Relaxed structures: Fdd2 Au2O3(100) on P21/c La2SiO5(010)

5 cells of Au2O3(100) on 2 of La2SiO5(010), with [011] along [001]; the film is strained by +4.5% and −4.6% in the plane and +0.3% along its normal. The learned potential PET-MAD placed the film on the substrate, for up to three pairs of terminations. DFT then relaxed up to 6 Å on each side of the interface, with the rest of the substrate held and the rest of the film rigid, and the same atoms of each slab alone.

The interface (90 Au, 40 La, 235 O and 20 Si atoms), relaxed in r2SCAN+rVV10:
385
Lattice="7.0117 0 0 1.0877 17.5877 0 0 0 56" pbc="T T F"
O 6.731 3.738 7.077
O 3.769 12.532 7.077
O 6.83 1.078 7.863
O 1.026 7.808 7.873
La 5.91 8.633 7.92
O 3.867 9.871 7.863
O 5.076 16.602 7.873
La 2.948 17.427 7.92
La 0.918 5.48 8.124
La 4.968 14.274 8.124
Si 6.632 2.646 8.231
Si 3.67 11.44 8.231
O 5.764 6.298 8.308
O 2.802 15.091 8.308
O 3.266 5.423 8.661
O 7.315 14.217 8.661
O 5.292 2.623 9.23
O 2.33 11.416 9.23
O 0.806 3.132 9.289
O 4.856 11.926 9.289
Si 4.555 6.111 9.378
Si 1.593 14.904 9.378
La 5.159 0.142 9.556
La 2.197 8.936 9.556
O 2.796 0.94 9.677
O 6.845 9.734 9.677
O 4.349 7.703 9.791
O 1.387 16.497 9.791
La 3.096 3.392 10.07
La 7.146 12.186 10.07
O 4.907 5.214 10.678
O 1.329 5.254 10.714
O 1.945 14.008 10.678
O 5.379 14.048 10.714
La 6.537 3.397 11.436
La 3.575 12.191 11.436
La 1.575 0.075 11.621
O 6.346 0.999 11.598
O 0.948 7.767 11.573
La 5.625 8.869 11.621
O 3.384 9.793 11.598
O 4.997 16.561 11.573
O 1.717 2.571 12.049
Si 1.122 6.204 11.994
O 5.767 11.365 12.049
Si 5.171 14.997 11.994
O 4.192 3.191 12.313
O 1.23 11.985 12.313
O 6.881 5.59 12.853
O 3.919 14.383 12.853
O 2.348 6.218 13.103
O 6.398 15.012 13.103
Si 2.915 2.626 13.157
Si 6.964 11.42 13.157
O 4.709 7.8 13.52
La 2.444 8.693 13.507
O 1.747 16.594 13.52
La 6.494 17.486 13.507
O 3.111 1.05 13.566
O 7.161 9.844 13.566
La 4.545 5.372 13.727
La 1.583 14.166 13.727
O 2.676 3.582 14.428
O 6.726 12.375 14.428
O 6.182 3.582 14.467
O 3.22 12.375 14.467
La 1.04 5.372 15.168
La 5.089 14.166 15.168
O 6.617 1.05 15.329
O 3.655 9.844 15.329
O 1.203 7.8 15.374
La 5.95 8.693 15.388
O 5.253 16.594 15.374
La 2.988 17.486 15.388
Si 6.421 2.626 15.738
Si 3.459 11.42 15.738
O 5.854 6.218 15.792
O 2.892 15.012 15.792
O 3.375 5.59 16.042
O 7.425 14.383 16.042
O 0.674 3.204 16.603
O 4.724 11.998 16.603
O 5.208 2.575 16.853
Si 4.641 6.167 16.907
O 2.246 11.369 16.853
Si 1.679 14.961 16.907
La 5.111 0.101 17.258
O 2.846 0.994 17.271
O 4.444 7.744 17.316
La 2.149 8.895 17.258
O 6.896 9.788 17.271
O 1.482 16.538 17.316
La 3.01 3.422 17.477
La 7.06 12.216 17.477
O 1.373 5.212 18.218
O 4.879 5.212 18.179
O 1.917 14.006 18.179
O 5.423 14.006 18.218
La 6.516 3.422 18.919
La 3.554 12.216 18.919
La 1.605 0.101 19.138
O 6.352 0.994 19.125
O 0.938 7.744 19.08
La 5.655 8.895 19.138
O 3.39 9.788 19.125
O 4.988 16.538 19.08
O 1.702 2.575 19.543
Si 1.135 6.167 19.489
O 5.751 11.369 19.543
Si 5.185 14.961 19.489
O 4.18 3.204 19.793
O 1.218 11.998 19.793
O 6.892 5.531 20.35
O 3.939 14.297 20.35
Si 2.911 2.618 20.653
O 2.3 6.23 20.654
Si 6.948 11.453 20.666
O 6.353 15.031 20.651
O 4.68 7.789 20.95
O 1.674 16.571 20.861
O 3.181 1.054 21.044
La 4.527 5.399 21.124
La 2.461 8.725 21.1
O 7.184 9.884 21.088
La 1.571 14.216 21.139
La 6.572 17.525 21.075
O 2.638 3.564 21.921
O 6.671 12.451 21.896
O 0.088 1.377 22.357
O 6.027 3.789 22.39
O 3.881 10.082 22.389
La 0.992 5.407 22.642
O 3.264 12.633 22.581
La 5.059 14.202 22.691
O 2.813 15.29 22.82
La 1.99 0.063 22.928
La 5.925 8.844 22.887
O 5.757 6.409 23.045
O 1.197 7.788 23.123
O 5.439 16.527 23.056
Si 6.58 2.575 23.295
Si 3.406 11.257 23.399
O 3.348 5.418 23.624
O 7.804 14.072 24.018
Si 4.562 6.344 24.147
O 2.079 10.798 24.212
Si 1.999 15.125 24.247
O 5.522 1.966 24.349
O 0.785 3.272 24.256
O 4.085 7.87 24.344
O 4.671 11.447 24.512
O 1.433 16.603 24.581
O 3.023 1.045 24.706
La 3.539 3.214 24.878
O 3.436 14.796 25.04
O 6.636 9.694 25.053
La 6.088 17.357 25.157
La 1.923 8.549 25.281
O 5.257 5.579 25.449
La 7.438 12.116 25.422
Au 4.902 10.089 25.994
Au 7.233 3.842 26.133
Au 3.809 13.517 26.459
Au 5.569 7.07 26.715
O 5.837 13.849 26.656
O 5.137 3.203 26.782
O 2.187 3.841 26.817
O 0.601 7.099 26.868
O 3.558 7.118 26.917
O 3.007 10.146 26.861
O 1.813 13.5 26.902
Au 2.553 17.475 27.08
O 3.458 0.223 27.205
O 7.55 17.174 27.171
O 7.179 11.041 27.381
O 0.776 1.739 27.455
O 5.44 8.896 27.63
O 4.436 12.051 27.645
O 3.302 15.651 27.589
O 6.959 4.569 27.911
Au 2.162 2.721 28.509
Au 5.109 4.338 28.471
Au 2.864 11.334 28.545
Au 1.73 14.825 28.495
Au 6.308 0.984 28.595
Au 0.994 6.098 28.584
Au 3.772 8.168 28.6
Au 5.817 13.106 28.585
Au 6.949 9.717 28.74
Au 4.651 16.607 28.758
O 3.513 3.776 29.489
O 2.326 7.263 29.572
O 7.174 14.183 29.57
O 4.907 0.142 29.735
O 1.368 10.62 29.732
O 5.379 5.685 29.894
O 3.021 12.729 29.923
O 1.88 16.21 29.885
O 6.581 2.352 29.989
O 2.241 1.397 30.13
O 4.24 9.379 30.06
O 1.09 4.871 30.209
O 6.858 8.277 30.212
O 5.735 11.893 30.226
O 4.567 15.231 30.241
Au 4.028 1.331 31.144
Au 2.853 4.854 31.139
Au 1.627 8.306 31.173
Au 7.518 11.848 31.175
Au 6.343 15.32 31.171
Au 0.542 1.323 31.339
Au 6.358 4.802 31.338
Au 2.819 15.317 31.347
Au 5.174 8.312 31.377
Au 4.003 11.842 31.353
O 5.756 1.268 32.323
O 4.571 4.786 32.323
O 3.386 8.303 32.323
O 2.201 11.821 32.323
O 1.017 15.339 32.323
O 3.102 2.275 32.567
O 1.917 5.792 32.567
O 0.733 9.31 32.567
O 6.559 12.827 32.567
O 5.375 16.345 32.567
O 1.426 0.106 32.804
O 0.242 3.623 32.804
O 6.068 7.141 32.804
O 4.884 10.658 32.804
O 3.699 14.176 32.804
Au 5.782 2.699 33.816
Au 4.597 6.217 33.816
Au 3.412 9.734 33.816
Au 2.227 13.252 33.816
Au 1.042 16.77 33.816
Au 2.87 0.941 33.979
Au 1.686 4.458 33.979
Au 0.501 7.976 33.979
Au 6.328 11.493 33.979
Au 5.143 15.011 33.979
O 4.338 1.864 34.991
O 3.153 5.382 34.991
O 1.968 8.899 34.991
O 0.784 12.417 34.991
O 6.61 15.934 34.991
O 0.184 0.52 35.225
O 6.011 4.037 35.225
O 4.826 7.555 35.225
O 3.642 11.072 35.225
O 2.457 14.59 35.225
O 1.656 3.031 35.472
O 0.472 6.548 35.472
O 6.298 10.066 35.472
O 5.114 13.583 35.472
O 3.929 17.101 35.472
Au 3.456 3.04 36.451
Au 2.272 6.558 36.451
Au 1.087 10.075 36.451
Au 6.914 13.593 36.451
Au 5.729 17.11 36.451
Au 6.961 3.044 36.627
Au 5.776 6.561 36.627
Au 4.591 10.079 36.627
Au 3.407 13.596 36.627
Au 2.222 17.114 36.627
O 5.163 3.027 37.607
O 3.979 6.545 37.607
O 2.794 10.062 37.607
O 1.609 13.58 37.607
O 7.436 17.097 37.607
O 3.694 0.516 37.852
O 2.51 4.033 37.852
O 1.325 7.551 37.852
O 7.152 11.068 37.852
O 5.967 14.586 37.852
O 0.834 1.864 38.089
O 6.661 5.382 38.089
O 5.476 8.899 38.089
O 4.291 12.417 38.089
O 3.106 15.935 38.089
Au 6.374 0.941 39.101
Au 5.189 4.458 39.101
Au 4.004 7.976 39.101
Au 2.82 11.493 39.101
Au 1.635 15.011 39.101
Au 2.278 2.699 39.263
Au 1.093 6.217 39.263
Au 6.92 9.735 39.263
Au 5.735 13.252 39.263
Au 4.551 16.77 39.263
O 4.93 0.105 40.276
O 3.745 3.623 40.276
O 2.561 7.141 40.276
O 1.376 10.658 40.276
O 7.203 14.176 40.276
O 6.604 2.278 40.509
O 5.419 5.796 40.509
O 4.234 9.313 40.509
O 3.049 12.831 40.509
O 1.864 16.349 40.509
O 2.249 1.272 40.756
O 1.064 4.789 40.756
O 6.891 8.307 40.756
O 5.706 11.824 40.756
O 4.521 15.342 40.756
Au 4.049 1.281 41.735
Au 2.864 4.799 41.735
Au 1.679 8.316 41.735
Au 7.506 11.834 41.735
Au 6.321 15.351 41.735
Au 0.542 1.285 41.912
Au 6.369 4.802 41.912
Au 5.184 8.32 41.912
Au 3.999 11.838 41.912
Au 2.814 15.355 41.912
O 5.756 1.268 42.892
O 4.571 4.786 42.892
O 3.386 8.303 42.892
O 2.201 11.821 42.892
O 1.017 15.339 42.892
O 3.102 2.275 43.136
O 1.917 5.792 43.136
O 0.733 9.31 43.136
O 6.559 12.827 43.136
O 5.375 16.345 43.136
O 1.426 0.106 43.373
O 0.242 3.623 43.373
O 6.068 7.141 43.373
O 4.884 10.658 43.373
O 3.699 14.176 43.373
Au 5.787 2.712 44.394
Au 4.602 6.229 44.394
Au 3.418 9.747 44.394
Au 2.233 13.264 44.394
Au 1.048 16.782 44.394
Au 2.89 0.923 44.526
Au 1.706 4.44 44.526
Au 0.521 7.958 44.526
Au 6.348 11.475 44.526
Au 5.163 14.993 44.526
O 4.36 1.803 45.535
O 3.175 5.321 45.535
O 1.99 8.838 45.535
O 0.806 12.356 45.535
O 6.632 15.873 45.535
O 0.208 0.572 45.768
O 6.035 4.089 45.768
O 4.851 7.607 45.768
O 3.666 11.124 45.768
O 2.481 14.642 45.768
O 1.691 3.049 46.068
O 0.507 6.566 46.068
O 6.333 10.084 46.068
O 5.149 13.601 46.068
O 3.964 17.119 46.068
Au 3.457 2.905 47.047
Au 2.273 6.423 47.047
Au 1.088 9.94 47.047
Au 6.915 13.458 47.047
Au 5.73 16.975 47.047
Au 7.058 3.142 47.198
Au 5.873 6.659 47.198
Au 4.688 10.177 47.198
Au 3.503 13.694 47.198
Au 2.318 17.212 47.198
O 5.248 2.966 48.261
O 4.064 6.483 48.261
O 2.879 10.001 48.261
O 1.694 13.518 48.261
O 7.521 17.036 48.261
O 4.006 0.451 48.566
O 2.821 3.969 48.566
O 1.637 7.486 48.566
O 7.463 11.004 48.566
O 6.279 14.521 48.566
O 0.666 1.973 48.703
O 6.492 5.49 48.703
O 5.308 9.008 48.703
O 4.123 12.526 48.703
O 2.938 16.043 48.703
Au 5.837 1.207 48.912
Au 4.652 4.725 48.912
Au 3.467 8.242 48.912
Au 2.282 11.76 48.912
Au 1.098 15.277 48.912

The strained slab of Fdd2 Au2O3(100) alone (90 Au and 135 O atoms), relaxed in r2SCAN+rVV10:
225
Lattice="7.0117 0 0 1.0877 17.5877 0 0 0 35.84" pbc="T T F"
Au 0.224 3.428 6.939
Au 6.051 6.945 6.939
Au 4.867 10.463 6.939
Au 3.682 13.98 6.939
Au 2.497 17.498 6.939
O 5.265 3.076 7.08
O 4.08 6.594 7.08
O 2.896 10.111 7.08
O 1.711 13.629 7.08
O 7.538 17.147 7.08
O 3.357 0.312 7.199
O 2.172 3.83 7.199
O 0.988 7.348 7.199
O 6.815 10.865 7.199
O 5.63 14.383 7.199
O 0.851 1.674 7.521
O 6.678 5.191 7.521
O 5.493 8.709 7.521
O 4.308 12.226 7.521
O 3.123 15.744 7.521
Au 6.304 0.862 8.6
Au 5.119 4.379 8.6
Au 3.934 7.897 8.6
Au 2.75 11.414 8.6
Au 1.565 14.932 8.6
Au 2.335 2.585 8.716
Au 1.15 6.103 8.716
Au 6.977 9.62 8.716
Au 5.792 13.138 8.716
Au 4.608 16.655 8.716
O 4.895 0.066 9.745
O 3.71 3.583 9.745
O 2.525 7.101 9.745
O 1.34 10.619 9.745
O 7.167 14.136 9.745
O 6.62 2.242 9.986
O 5.436 5.759 9.986
O 4.251 9.277 9.986
O 3.066 12.794 9.986
O 1.881 16.312 9.986
O 2.311 1.215 10.251
O 1.127 4.732 10.251
O 6.953 8.25 10.251
O 5.769 11.767 10.251
O 4.584 15.285 10.251
Au 4.077 1.248 11.23
Au 2.892 4.766 11.231
Au 1.707 8.284 11.23
Au 7.534 11.801 11.23
Au 6.349 15.319 11.23
Au 0.576 1.265 11.388
Au 6.402 4.782 11.388
Au 5.218 8.3 11.388
Au 4.033 11.817 11.388
Au 2.848 15.335 11.388
O 5.794 1.255 12.37
O 4.609 4.773 12.37
O 3.425 8.29 12.37
O 2.24 11.808 12.37
O 1.055 15.325 12.37
O 3.141 2.261 12.614
O 1.956 5.779 12.614
O 0.771 9.296 12.614
O 6.598 12.814 12.614
O 5.413 16.331 12.614
O 1.465 0.092 12.851
O 0.28 3.61 12.851
O 6.107 7.127 12.851
O 4.922 10.645 12.851
O 3.737 14.162 12.851
Au 5.82 2.686 13.864
Au 4.635 6.204 13.864
Au 3.45 9.721 13.864
Au 2.266 13.239 13.864
Au 1.081 16.756 13.864
Au 2.909 0.927 14.026
Au 1.724 4.445 14.026
Au 0.539 7.963 14.026
Au 6.366 11.48 14.026
Au 5.181 14.998 14.026
O 4.376 1.851 15.038
O 3.192 5.369 15.038
O 2.007 8.886 15.038
O 0.822 12.404 15.038
O 6.649 15.921 15.038
O 0.223 0.506 15.272
O 6.05 4.024 15.272
O 4.865 7.542 15.272
O 3.68 11.059 15.272
O 2.495 14.576 15.272
O 1.695 3.017 15.519
O 0.51 6.535 15.519
O 6.337 10.052 15.519
O 5.152 13.57 15.519
O 3.967 17.087 15.519
Au 3.495 3.027 16.498
Au 2.31 6.544 16.498
Au 1.125 10.062 16.498
Au 6.952 13.579 16.498
Au 5.767 17.097 16.498
Au 6.999 3.03 16.674
Au 5.815 6.548 16.674
Au 4.63 10.066 16.674
Au 3.445 13.583 16.674
Au 2.26 17.101 16.674
O 5.202 3.014 17.655
O 4.017 6.531 17.655
O 2.832 10.049 17.655
O 1.647 13.566 17.655
O 7.474 17.084 17.655
O 3.733 0.502 17.899
O 2.548 4.02 17.899
O 1.363 7.537 17.899
O 7.19 11.055 17.899
O 6.005 14.573 17.899
O 0.872 1.851 18.136
O 6.699 5.369 18.136
O 5.514 8.886 18.136
O 4.33 12.404 18.136
O 3.145 15.921 18.136
Au 6.412 0.927 19.148
Au 5.228 4.445 19.148
Au 4.043 7.962 19.148
Au 2.858 11.48 19.148
Au 1.673 14.997 19.148
Au 2.317 2.686 19.31
Au 1.132 6.204 19.31
Au 6.959 9.721 19.31
Au 5.774 13.239 19.31
Au 4.589 16.756 19.31
O 4.969 0.092 20.323
O 3.784 3.61 20.323
O 2.599 7.127 20.323
O 1.414 10.645 20.323
O 7.241 14.162 20.323
O 6.642 2.265 20.557
O 5.457 5.783 20.557
O 4.272 9.3 20.557
O 3.088 12.818 20.557
O 1.903 16.335 20.557
O 2.287 1.258 20.803
O 1.102 4.776 20.803
O 6.929 8.294 20.803
O 5.744 11.811 20.803
O 4.56 15.329 20.803
Au 4.087 1.268 21.783
Au 2.902 4.786 21.783
Au 1.718 8.303 21.783
Au 7.544 11.821 21.783
Au 6.36 15.338 21.783
Au 0.58 1.272 21.959
Au 6.407 4.789 21.959
Au 5.222 8.307 21.959
Au 4.037 11.824 21.959
Au 2.853 15.342 21.959
O 5.794 1.255 22.939
O 4.609 4.773 22.939
O 3.425 8.29 22.939
O 2.24 11.808 22.939
O 1.055 15.325 22.939
O 3.141 2.261 23.183
O 1.956 5.779 23.183
O 0.771 9.296 23.183
O 6.598 12.814 23.183
O 5.413 16.331 23.183
O 1.465 0.092 23.421
O 0.28 3.61 23.421
O 6.107 7.127 23.421
O 4.922 10.645 23.421
O 3.737 14.162 23.421
Au 5.825 2.698 24.442
Au 4.641 6.216 24.442
Au 3.456 9.733 24.442
Au 2.271 13.251 24.442
Au 1.086 16.768 24.442
Au 2.929 0.909 24.573
Au 1.744 4.427 24.573
Au 0.559 7.944 24.573
Au 6.386 11.462 24.573
Au 5.201 14.979 24.573
O 4.398 1.79 25.582
O 3.213 5.307 25.582
O 2.029 8.825 25.582
O 0.844 12.342 25.582
O 6.671 15.86 25.582
O 0.247 0.558 25.815
O 6.074 4.076 25.815
O 4.889 7.593 25.815
O 3.704 11.111 25.815
O 2.519 14.629 25.815
O 1.73 3.036 26.115
O 0.545 6.553 26.115
O 6.372 10.071 26.115
O 5.187 13.588 26.115
O 4.002 17.106 26.115
Au 3.496 2.892 27.094
Au 2.311 6.409 27.094
Au 1.126 9.927 27.094
Au 6.953 13.444 27.094
Au 5.768 16.962 27.094
Au 7.096 3.128 27.245
Au 5.911 6.646 27.245
Au 4.726 10.163 27.245
Au 3.542 13.681 27.245
Au 2.357 17.198 27.245
O 5.287 2.952 28.308
O 4.102 6.47 28.308
O 2.917 9.987 28.308
O 1.732 13.505 28.308
O 7.559 17.022 28.308
O 4.045 0.438 28.613
O 2.86 3.955 28.613
O 1.675 7.473 28.613
O 7.502 10.991 28.613
O 6.317 14.508 28.613
O 0.704 1.96 28.75
O 6.531 5.477 28.75
O 5.346 8.995 28.75
O 4.161 12.512 28.75
O 2.976 16.03 28.75
Au 5.875 1.194 28.959
Au 4.69 4.712 28.959
Au 3.506 8.229 28.959
Au 2.321 11.746 28.959
Au 1.136 15.264 28.959
